Relaxed crystal structures

BiFeO3 (P63cm), relaxed in r2SCAN+rVV10:
{"group": "P6_3cm", "cell": {"a": 6.146, "c": 12.142}, "sites": [["Bi", "2a", 0, 0, 0.2743], ["Bi", "4b", "1/3", "2/3", 0.2303], ["Fe", "6c", 0.3341, 0, -0.0017], ["O", "6c", 0.2963, 0, 0.1555], ["O", "6c", 0.6307, 0, 0.342], ["O", "2a", 0, 0, 0.4771], ["O", "4b", "1/3", "2/3", 0.0161]]}

Bi2Tc2O7 (Fd-3m), relaxed in r2SCAN+rVV10:
{"group": "Fd-3m", "origin": 2, "cell": {"a": 10.412}, "sites": [["Bi", "16d", 0.5, 0.5, 0.5], ["Tc", "16c", 0, 0, 0], ["O", "48f", 0.3276, 0.125, 0.125], ["O", "8b", 0.375, 0.375, 0.375]]}

BiRuO4 (C2), relaxed in r2SCAN+rVV10:
{"group": "C2", "cell": {"a": 11.366, "b": 7.225, "c": 6.631, "beta": 119.69}, "sites": [["Bi", "2a", 0, 0, 0], ["Bi", "4c", 0.1408, 0.4339, 0.3811], ["Ru", "2b", 0, 0.931, 0.5], ["Ru", "4c", 0.2428, 0.6847, 0.0025], ["O", "4c", 0.0741, 0.1266, 0.7399], ["O", "4c", 0.0813, 0.7476, 0.7298], ["O", "4c", 0.1455, 0.2354, 0.153], ["O", "4c", 0.1482, 0.9435, 0.4358], ["O", "4c", 0.1504, 0.64, 0.1654], ["O", "4c", 0.2327, 0.4382, 0.8889]]}

BiMnO3 (P63cm), relaxed in r2SCAN+rVV10:
{"group": "P6_3cm", "cell": {"a": 6.204, "c": 11.924}, "sites": [["Bi", "2a", 0, 0, 0.2743], ["Bi", "4b", "1/3", "2/3", 0.2242], ["Mn", "6c", 0.3348, 0, -0.0054], ["O", "6c", 0.3014, 0, 0.1504], ["O", "6c", 0.6368, 0, 0.3388], ["O", "2a", 0, 0, 0.4734], ["O", "4b", "1/3", "2/3", 0.0124]]}

BiMnO3 (Cc), relaxed in HSE06+D3:
{"group": "Cc", "cell": {"a": 10.994, "b": 6.328, "c": 11.663, "beta": 90.85}, "sites": [["Bi", "4a", 0, 0.0017, 0], ["Bi", "4a", 0.1637, 0.4935, 0.4672], ["Bi", "4a", 0.3331, 0.0065, 0.0044], ["Mn", "4a", 0.0108, 0.3295, 0.7404], ["Mn", "4a", 0.1782, 0.1608, 0.2401], ["Mn", "4a", 0.3864, 0.2908, 0.7356], ["O", "4a", 0.0356, 0.3528, 0.5824], ["O", "4a", 0.0781, 0.3994, 0.271], ["O", "4a", 0.1769, 0.2055, 0.0806], ["O", "4a", 0.1838, 0.1234, 0.3999], ["O", "4a", 0.3244, 0.0061, 0.7208], ["O", "4a", 0.3352, 0.3366, 0.5814], ["O", "4a", 0.3572, 0.3245, 0.8911], ["O", "4a", 0.4962, 0.4744, 0.2214], ["O", "4a", 0.4983, 0.1938, 0.4004]]}

BiFeO3 (Cc), relaxed in r2SCAN+rVV10:
{"group": "Cc", "cell": {"a": 11.004, "b": 6.427, "c": 11.727, "beta": 90.9}, "sites": [["Bi", "4a", 0, 0.0065, 0], ["Bi", "4a", 0.1576, 0.496, 0.4604], ["Bi", "4a", 0.3287, 0.0082, 0.0026], ["Fe", "4a", -0.0078, 0.3284, 0.7337], ["Fe", "4a", 0.1611, 0.1438, 0.2368], ["Fe", "4a", 0.4022, 0.2608, 0.7376], ["O", "4a", 0.031, 0.352, 0.5743], ["O", "4a", 0.0626, 0.3913, 0.2632], ["O", "4a", 0.1664, 0.201, 0.0709], ["O", "4a", 0.1743, 0.1187, 0.4007], ["O", "4a", 0.3343, -0.0491, 0.7164], ["O", "4a", 0.3332, 0.3199, 0.591], ["O", "4a", 0.3466, 0.319, 0.8807], ["O", "4a", 0.5161, 0.4771, 0.2165], ["O", "4a", 0.4972, 0.194, 0.3989]]}

Bi2Fe3O7 (P21), relaxed in r2SCAN+rVV10:
{"group": "P2_1", "cell": {"a": 5.423, "b": 7.355, "c": 8.156, "beta": 90.03}, "sites": [["Bi", "2a", 0.0175, 0, 0.4163], ["Bi", "2a", 0.0463, 0.3234, 0.0957], ["Fe", "2a", 0.4774, 0.4946, 0.8713], ["Fe", "2a", 0.4847, 0.7888, 0.5723], ["Fe", "2a", 0.4892, 0.669, 0.247], ["O", "2a", 0.1733, 0.3181, 0.3743], ["O", "2a", 0.1821, 0.0484, 0.1346], ["O", "2a", 0.2405, 0.2953, 0.8477], ["O", "2a", 0.2414, 0.7391, 0.4015], ["O", "2a", 0.3346, 0.6717, 0.7418], ["O", "2a", 0.349, 0.5244, 0.0875], ["O", "2a", 0.3578, 0.0381, 0.5683]]}

Bi2ZnFe2O7 (P21), relaxed in r2SCAN+rVV10:
{"group": "P2_1", "cell": {"a": 5.399, "b": 7.547, "c": 8.16, "beta": 92.02}, "sites": [["Bi", "2a", 0.0012, 0, 0.4145], ["Bi", "2a", 0.0383, 0.3472, 0.1126], ["Fe", "2a", 0.4675, 0.5484, 0.8698], ["Fe", "2a", 0.4851, 0.8056, 0.565], ["Zn", "2a", 0.4717, 0.6645, 0.2613], ["O", "2a", 0.1701, 0.361, 0.3672], ["O", "2a", 0.1891, 0.0828, 0.1259], ["O", "2a", 0.301, 0.3578, 0.7727], ["O", "2a", 0.2115, 0.7585, 0.4052], ["O", "2a", 0.3353, 0.7431, 0.757], ["O", "2a", 0.3354, 0.5461, 0.0775], ["O", "2a", 0.3929, 0.0596, 0.5298]]}

Bi4Fe2O9 (P1), relaxed in r2SCAN+rVV10:
{"group": "P1", "cell": {"a": 9.626, "b": 9.679, "c": 9.729, "alpha": 110.34, "beta": 108.64, "gamma": 109.07}, "sites": [["Bi", "1a", 0, 0, 0], ["Bi", "1a", 0.0043, 0.2342, 0.7749], ["Bi", "1a", 0.0115, 0.5395, 0.468], ["Bi", "1a", 0.0281, 0.7524, 0.2114], ["Bi", "1a", 0.2442, 0.9943, 0.7164], ["Bi", "1a", 0.2478, 0.5132, 0.2488], ["Bi", "1a", 0.2623, 0.7478, 0.9717], ["Bi", "1a", 0.4838, 0.7491, 0.7076], ["Bi", "1a", 0.5468, 0.9828, 0.4931], ["Bi", "1a", 0.7564, 0.2851, 0.9786], ["Bi", "1a", 0.7755, 0.7616, 0.5437], ["Bi", "1a", 0.8097, 0.5013, 0.7507], ["Fe", "1a", 0.037, 0.1223, 0.395], ["Fe", "1a", 0.3977, 0.3987, 0.78], ["Fe", "1a", 0.4179, 0.2821, 0.4146], ["Fe", "1a", 0.5353, 0.4035, 0.1571], ["Fe", "1a", 0.641, 0.77, 0.1432], ["Fe", "1a", 0.6875, 0.1694, 0.297], ["O", "1a", 0.0372, 0.7791, 0.9712], ["O", "1a", 0.0369, 0.7937, 0.4764], ["O", "1a", 0.0548, 0.4996, 0.8068], ["O", "1a", 0.06, 0.9996, 0.8021], ["O", "1a", 0.1729, 0.2031, 0.6271], ["O", "1a", 0.2024, 0.121, 0.336], ["O", "1a", 0.2345, 0.7761, 0.748], ["O", "1a", 0.2358, 0.5393, 0.4753], ["O", "1a", 0.2667, 0.7365, 0.2303], ["O", "1a", 0.4043, 0.3496, 0.255], ["O", "1a", 0.4378, 0.6174, 0.9254], ["O", "1a", 0.459, 0.3256, 0.9311], ["O", "1a", 0.4961, 0.4216, 0.6459], ["O", "1a", 0.4959, 0.9725, 0.6962], ["O", "1a", 0.5136, 0.7165, 0.48], ["O", "1a", 0.5859, 0.2238, 0.4258], ["O", "1a", 0.588, 0.9401, 0.2103], ["O", "1a", 0.6377, 0.6395, 0.2474], ["O", "1a", 0.682, 0.3154, 0.2081], ["O", "1a", 0.76, 0.8252, 0.7867], ["O", "1a", 0.7616, 0.2499, 0.7258], ["O", "1a", 0.7941, 0.9867, 0.5501], ["O", "1a", 0.8044, 0.5243, 0.974], ["O", "1a", 0.866, 0.8997, 0.1982], ["O", "1a", 0.9189, 0.2415, 0.3879], ["O", "1a", 0.9623, 0.2305, 0.987], ["O", "1a", 0.9891, 0.5047, 0.226]]}

Bi4Fe2O9 (C2), relaxed in r2SCAN+rVV10:
{"group": "C2", "cell": {"a": 15.687, "b": 11.299, "c": 10.67, "beta": 133.93}, "sites": [["Bi", "4c", 0.8772, 0.3665, 0.9823], ["Bi", "4c", 0.3842, 0.1392, 0.762], ["Bi", "4c", 0.1824, 0.894, 1.0462], ["Bi", "4c", 0.3452, 0.6143, 0.2159], ["Bi", "4c", 0.9053, 0.9109, 0.539], ["Bi", "4c", 0.5968, 0.1387, 0.7384], ["Fe", "4c", 0.2726, -0.0204, 0.4124], ["Fe", "4c", 0.1269, 0.2249, 0.3765], ["Fe", "2a", 0, 0.1054, 0], ["Fe", "2b", 0, 0.3496, 0.5], ["O", "4c", 0.0801, 0.2324, 0.1655], ["O", "4c", 0.1968, 0.0744, 0.4743], ["O", "4c", 0.1348, 0.0057, 0.1586], ["O", "4c", 0.5005, 0.7555, 0.3556], ["O", "4c", 0.7483, 0.8296, 0.5381], ["O", "4c", 0.6421, 0.9343, 0.6532], ["O", "4c", 0.3012, 0.0018, 0.0409], ["O", "4c", 0.5319, 0.2378, 0.8334], ["O", "2a", 0, 0.529, 0], ["O", "2b", 0, 0.032, 0.5], ["O", "4c", 0.2336, -0.0562, 0.7388], ["O", "4c", 0.765, 0.2361, -0.0352], ["O", "2b", 0, 0.7811, 0.5], ["O", "4c", 0.9374, 1.0166, 0.1747], ["O", "4c", 0.5783, 0.0418, 0.3624]]}

Bi4Fe2O9 (C2), relaxed in r2SCAN+rVV10:
{"group": "C2", "cell": {"a": 16.06, "b": 11.143, "c": 11.209, "beta": 135.32}, "sites": [["Bi", "4c", 0.8657, 0.3806, -0.0031], ["Bi", "4c", 0.3836, 0.1678, 0.7662], ["Bi", "4c", 0.1345, 0.883, 0.9923], ["Bi", "4c", 0.3539, 0.6153, 0.2226], ["Bi", "4c", 0.8984, 0.907, 0.518], ["Bi", "4c", 0.5923, 0.1247, 0.7474], ["Fe", "4c", 0.2473, -0.0082, 0.3644], ["Fe", "4c", 0.1318, 0.2398, 0.3847], ["Fe", "2a", 0, 0.1387, 0], ["Fe", "2b", 0, 0.3669, 0.5], ["O", "4c", 0.0677, 0.2493, 0.1706], ["O", "4c", 0.2292, 0.1017, 0.4696], ["O", "4c", 0.1303, 0.0282, 0.1255], ["O", "4c", 0.5014, 0.7686, 0.3595], ["O", "4c", 0.752, 0.841, 0.5626], ["O", "4c", 0.6207, 0.974, 0.5948], ["O", "4c", 0.2767, -0.0105, 0.0411], ["O", "4c", 0.4804, 0.2643, 0.7321], ["O", "2a", 0, 0.7812, 0], ["O", "2b", 0, 0.0408, 0.5], ["O", "4c", 0.2434, -0.0268, 0.7636], ["O", "4c", 0.734, 0.2407, -0.0568], ["O", "2b", 0, 0.7938, 0.5], ["O", "4c", 0.9621, 1.0063, 0.2198], ["O", "4c", 0.4788, 0.0469, 0.1477]]}

Bi5Fe3O12 (P1), relaxed in r2SCAN+rVV10:
{"group": "P1", "cell": {"a": 8.95, "b": 9.051, "c": 9.406, "alpha": 108.35, "beta": 114.74, "gamma": 102.72}, "sites": [["Bi", "1a", 0, 0, 0], ["Bi", "1a", 0.0078, 0.751, 0.2881], ["Bi", "1a", 0.0446, 0.2954, 0.7696], ["Bi", "1a", 0.283, 0.2836, 0.527], ["Bi", "1a", 0.302, 0.9968, 0.7785], ["Bi", "1a", 0.3102, 0.7705, 0.0108], ["Bi", "1a", 0.497, 0.0002, 0.5011], ["Bi", "1a", 0.7467, 0.7625, 0.4874], ["Bi", "1a", 0.757, 0.5407, 0.7995], ["Bi", "1a", 0.8172, 0.2881, 0.0652], ["Fe", "1a", 0.2959, 0.4811, 0.2409], ["Fe", "1a", 0.5094, 0.7523, 0.6997], ["Fe", "1a", 0.5099, 0.4388, 0.0097], ["Fe", "1a", 0.5235, 0.2537, 0.2651], ["Fe", "1a", 0.7979, 0.057, 0.3088], ["Fe", "1a", 0.9569, 0.5092, 0.5304], ["O", "1a", 0.0078, 0.8071, 0.0765], ["O", "1a", 0.0105, 0.7574, 0.5774], ["O", "1a", 0.0635, 0.4265, 0.0675], ["O", "1a", 0.0713, 0.5516, 0.7797], ["O", "1a", 0.2213, 0.9573, 0.9704], ["O", "1a", 0.2246, 0.0095, 0.476], ["O", "1a", 0.3016, 0.3081, 0.7817], ["O", "1a", 0.3218, 0.2852, 0.2632], ["O", "1a", 0.3879, 0.8017, 0.834], ["O", "1a", 0.392, 0.667, 0.456], ["O", "1a", 0.4381, 0.5458, 0.1516], ["O", "1a", 0.5009, 0.5492, 0.7262], ["O", "1a", 0.5348, 0.2508, 0.0607], ["O", "1a", 0.5353, 0.9871, 0.735], ["O", "1a", 0.5464, 0.2605, 0.6164], ["O", "1a", 0.5775, 0.0653, 0.2652], ["O", "1a", 0.7163, 0.4512, 0.4614], ["O", "1a", 0.7308, 0.5179, 0.025], ["O", "1a", 0.7616, 0.7845, 0.7559], ["O", "1a", 0.7939, 0.0339, 0.6148], ["O", "1a", 0.8176, 0.853, 0.3108], ["O", "1a", 0.8631, 0.0834, 0.1524], ["O", "1a", 0.9683, 0.462, 0.3298], ["O", "1a", 0.9696, 0.2675, 0.5124]]}

Bi4Co2O9 (P1), relaxed in r2SCAN:
{"group": "P1", "cell": {"a": 9.662, "b": 9.647, "c": 9.753, "alpha": 110.15, "beta": 108.91, "gamma": 109.1}, "sites": [["Bi", "1a", 0, 0, 0], ["Bi", "1a", 0.0024, 0.232, 0.7707], ["Bi", "1a", 0.0097, 0.5416, 0.4773], ["Bi", "1a", 0.0252, 0.7532, 0.2176], ["Bi", "1a", 0.2448, 0.9975, 0.7229], ["Bi", "1a", 0.2423, 0.511, 0.2584], ["Bi", "1a", 0.2588, 0.7435, 0.976], ["Bi", "1a", 0.4848, 0.7538, 0.7162], ["Bi", "1a", 0.5464, 0.9913, 0.4987], ["Bi", "1a", 0.7584, 0.286, 0.9836], ["Bi", "1a", 0.7609, 0.754, 0.5376], ["Bi", "1a", 0.8031, 0.4974, 0.7501], ["Co", "1a", 0.0394, 0.1325, 0.401], ["Co", "1a", 0.405, 0.4007, 0.7884], ["Co", "1a", 0.4149, 0.2781, 0.4176], ["Co", "1a", 0.5295, 0.3978, 0.1595], ["Co", "1a", 0.642, 0.7745, 0.1531], ["Co", "1a", 0.6831, 0.1687, 0.2951], ["O", "1a", 0.0431, 0.7853, 0.9794], ["O", "1a", 0.0433, 0.7924, 0.4825], ["O", "1a", 0.0481, 0.4975, 0.8016], ["O", "1a", 0.0624, 1.0074, 0.8077], ["O", "1a", 0.179, 0.2109, 0.6297], ["O", "1a", 0.1991, 0.1275, 0.3387], ["O", "1a", 0.2379, 0.7847, 0.7624], ["O", "1a", 0.2346, 0.5471, 0.4887], ["O", "1a", 0.2553, 0.7271, 0.2313], ["O", "1a", 0.4101, 0.3476, 0.2621], ["O", "1a", 0.4478, 0.6192, 0.937], ["O", "1a", 0.4619, 0.3287, 0.9396], ["O", "1a", 0.4918, 0.4126, 0.6477], ["O", "1a", 0.4954, 0.9749, 0.7002], ["O", "1a", 0.5091, 0.7136, 0.486], ["O", "1a", 0.592, 0.2325, 0.4367], ["O", "1a", 0.5867, 0.9443, 0.2147], ["O", "1a", 0.6308, 0.6358, 0.2488], ["O", "1a", 0.6727, 0.3103, 0.2114], ["O", "1a", 0.7593, 0.8237, 0.7894], ["O", "1a", 0.7562, 0.2486, 0.7288], ["O", "1a", 0.7849, 0.9846, 0.5531], ["O", "1a", 0.8082, 0.5233, 0.9784], ["O", "1a", 0.8659, 0.9066, 0.2147], ["O", "1a", 0.913, 0.2392, 0.388], ["O", "1a", 0.9668, 0.2392, 0.9871], ["O", "1a", 0.9847, 0.5021, 0.2339]]}

Bi2FeO5 (P1), relaxed in r2SCAN:
{"group": "P1", "cell": {"a": 9.589, "b": 9.636, "c": 9.658, "alpha": 109.03, "beta": 109.27, "gamma": 109.82}, "sites": [["Bi", "1a", 0, 0, 0], ["Bi", "1a", 0.0126, 0.2574, 0.7335], ["Bi", "1a", 0.0489, 0.5733, 0.5502], ["Bi", "1a", 0.0875, 0.7919, 0.2952], ["Bi", "1a", 0.2195, 0.2774, 0.4718], ["Bi", "1a", 0.3008, 0.0801, 0.7909], ["Bi", "1a", 0.3135, 0.8508, 0.0497], ["Bi", "1a", 0.5195, 0.308, 0.2916], ["Bi", "1a", 0.533, 0.077, 0.5387], ["Bi", "1a", 0.7785, 0.0272, 0.2701], ["Bi", "1a", 0.819, 0.7965, 0.545], ["Bi", "1a", 0.8457, 0.5535, 0.7981], ["Fe", "1a", 0.0428, 0.3891, 0.1432], ["Fe", "1a", 0.4076, 0.6641, 0.4863], ["Fe", "1a", 0.4086, 0.5327, 0.1158], ["Fe", "1a", 0.5286, 0.6514, 0.8657], ["Fe", "1a", 0.6253, 0.024, 0.8815], ["Fe", "1a", 0.6948, 0.4462, 0.0463], ["O", "1a", 0.0025, 0.0559, 0.7852], ["O", "1a", 0.0422, 0.0214, 0.3072], ["O", "1a", 0.0452, 0.7725, 0.04], ["O", "1a", 0.0629, 0.8186, 0.5895], ["O", "1a", 0.1027, 0.6129, 0.7978], ["O", "1a", 0.1715, 0.3091, 0.2521], ["O", "1a", 0.1738, 0.4208, 0.027], ["O", "1a", 0.1794, 0.5973, 0.3441], ["O", "1a", 0.2266, 0.2782, 0.6963], ["O", "1a", 0.2657, 0.0531, 0.0487], ["O", "1a", 0.3128, 0.0157, 0.5566], ["O", "1a", 0.3475, 0.8676, 0.2939], ["O", "1a", 0.3753, 0.5519, 0.6219], ["O", "1a", 0.4183, 0.9236, 0.8624], ["O", "1a", 0.4356, 0.2671, 0.4714], ["O", "1a", 0.4649, 0.6853, 0.0327], ["O", "1a", 0.4878, 0.3786, 0.048], ["O", "1a", 0.4882, 0.6018, 0.3428], ["O", "1a", 0.5548, 0.8972, 0.6378], ["O", "1a", 0.5794, 0.1046, 0.2555], ["O", "1a", 0.596, 0.2057, 0.8797], ["O", "1a", 0.651, 0.5431, 0.9001], ["O", "1a", 0.6737, 0.8741, 0.9301], ["O", "1a", 0.7912, 0.4824, 0.4997], ["O", "1a", 0.7923, 0.6261, 0.2387], ["O", "1a", 0.8005, 0.0127, 0.4866], ["O", "1a", 0.8281, 0.7494, 0.7587], ["O", "1a", 0.8638, 0.173, 0.0032], ["O", "1a", 0.9067, 0.4739, 0.0712], ["O", "1a", 0.9872, 0.2853, 0.4415]]}

Bi4Fe2O9 (R3), relaxed in r2SCAN+rVV10:
{"group": "R3", "cell": {"a": 15.803, "c": 9.409}, "sites": [["Bi", "9b", -0.009, 0.7224, 0.2396], ["Bi", "9b", 0.7289, 0.2448, 0.251], ["Bi", "9b", 0.6192, 0.1662, 0.8962], ["Bi", "9b", 0.6463, 0.8094, 0.5947], ["Fe", "9b", 0.0088, 0.1297, 0.2804], ["Fe", "9b", 0.0026, 0.3983, 0.8105], ["O", "9b", -0.0073, 0.8862, 0.29], ["O", "9b", 0.8473, 0.3219, 0.4457], ["O", "9b", 0.4882, 0.1568, 0.7971], ["O", "9b", 0.6743, 0.666, 0.6489], ["O", "9b", 0.7101, -0.0454, 0.4943], ["O", "9b", 0.2511, 0.5047, 0.4555], ["O", "9b", 0.562, 0.8767, 0.6901], ["O", "9b", 0.1556, 0.8087, 0.2029], ["O", "9b", 0.0594, 0.5509, 0.46]]}
